Relaxed crystal structures

CsPt2S3 (R-3m), relaxed in r2SCAN:
{"group": "R-3m", "cell": {"a": 7.111, "c": 21.378}, "sites": [["Cs", "6c", 0, 0, 0.1946], ["Pt", "3a", 0, 0, 0], ["Pt", "9e", 0.5, 0, 0], ["S", "18h", 0.1627, 0.8373, 0.612]]}

RbCu2S3 (Cmcm), relaxed in r2SCAN:
{"group": "Cmcm", "cell": {"a": 6.925, "b": 14.175, "c": 5.361}, "sites": [["Rb", "4c", 0, 0.2273, 0.25], ["Cu", "8e", 0.3107, 0, 0], ["S", "4c", 0, 0.5994, 0.25], ["S", "8g", 0.1513, 0.8958, 0.25]]}

RbCu2S3 (C2/m), relaxed in r2SCAN:
{"group": "C2/m", "cell": {"a": 14.636, "b": 5.782, "c": 8.393, "beta": 120.41}, "sites": [["Rb", "4i", 0.6031, 0, 0.3441], ["Cu", "8j", 0.8393, 0.2161, 0.0216], ["S", "4i", -0.0171, 0, 0.1104], ["S", "8j", 0.7953, 0.1859, 0.2572]]}

RbCu2S3 (C2/m), relaxed in r2SCANh:
{"group": "C2/m", "cell": {"a": 14.652, "b": 5.771, "c": 8.397, "beta": 120.32}, "sites": [["Rb", "4i", 0.604, 0, 0.3456], ["Cu", "8j", 0.8397, 0.2169, 0.0213], ["S", "4i", -0.0165, 0, 0.1099], ["S", "8j", 0.7953, 0.1848, 0.2574]]}

Tl2S (P-3m1), relaxed in r2SCAN:
{"group": "P-3m1", "cell": {"a": 4.181, "c": 6.326}, "sites": [["S", "1a", 0, 0, 0], ["Tl", "2d", "1/3", "2/3", 0.2628]]}
